Crystal record: ZrSn2O6 (P-31m)

ZrSn2O6 was modelled from ZrGe2O6 (P-31m; itself a constructed crystal) by replacing Ge by Sn.

Our DFT code relaxed the cell in r2SCAN, with our DFT code's soft PAW datasets, plane waves to 500 eV, Gaussian smearing of 0.02 eV. That geometry also served for the hybrid HSE06 (VASP). A copy was also relaxed with PBEsol (our DFT code).

Computing times, on virtual CPUs of a shared AMD EPYC server
Method | k-points | One run
r2SCAN (our DFT code) | 7×7×6 | 33 s on 1 CPU
PBEsol (our DFT code) | 7×7×6 | 19 s on 1 CPU
mBJ (VASP) | 7×7×6 | not given
OFR2 (VASP) | 7×7×6 | not given
revPBE0 (VASP) | 4×4×3 | not given
HSE06 (VASP) | 4×4×3 | not given
HSE06+BSE (VASP) | 7×7×6 | not given
One run is the wall time to compute the 9-atom cell from scratch, at fixed geometry with those k-points, plus any analysis of its bands, orbitals and charges, which differs between methods. The time of a method with +BSE in its name includes its semilocal bands and screening, but not the run whose gap it borrows.

For the thermal conductivity, force constants were fitted to randomly displaced supercells, with k-meshes of their own, for the phonons' Boltzmann equation with three-phonon, four-phonon and isotope scattering. The crystal is perfect, ordered and at its 0 K volume, and conduction and scattering by electrons are left out. With r2SCAN or PBEsol, half of about 90 measured crystals came within a fifth and nine in ten within a factor of 2, not counting the softest and most anharmonic, for which no value is given. A learned potential lacks long-range dipole forces, and is typically 10 to 25% from DFT.

Method | Band gap (eV) | Formation energy (eV/atom) | Volume per atom (Å³) | Mean lattice thermal conductivity at 300 K (W/(m K))
r2SCAN | 3.95 | −2.396 | 12.22 | 17.6
HSE06 | 5.03 | n/a | n/a | n/a
PBEsol | 3.14 | −2.235 | 12.21 | 15.9

In r2SCAN the gap is direct; the valence edge is mainly O p; the conduction edge is mainly Sn s and O s. Excitons were added by the Bethe-Salpeter equation (HSE06+BSE, in VASP), on PBEsol bands moved rigidly to the gap of HSE06. The equation's k-mesh and limited bands can put its refractive index 5% off, or 10% near the absorption edge. HSE06's gap is often 1 to 3 eV too narrow in a wide-gap crystal, and about 1 eV in a thin film, which puts the excitons too low by as much, and an index up to 15% too high. In HSE06+BSE, the mean refractive index at 589 nm is 2.14.

At 0 K, r2SCAN finds no imaginary vibration at the zone centre.

The crystal is trigonal (P-31m). Its primitive cell in fractional coordinates:
a, b, c = 5.267, 5.267, 4.579 Å; α, β, γ = 90°, 90°, 120°
O 0.3358 0 0.2594
O 0.6642 0 0.7406
O 0 0.3358 0.2594
O 0 0.6642 0.7406
O 0.6642 0.6642 0.2594
O 0.3358 0.3358 0.7406
Sn 0.3333 0.6667 0.5
Sn 0.6667 0.3333 0.5
Zr 0 0 0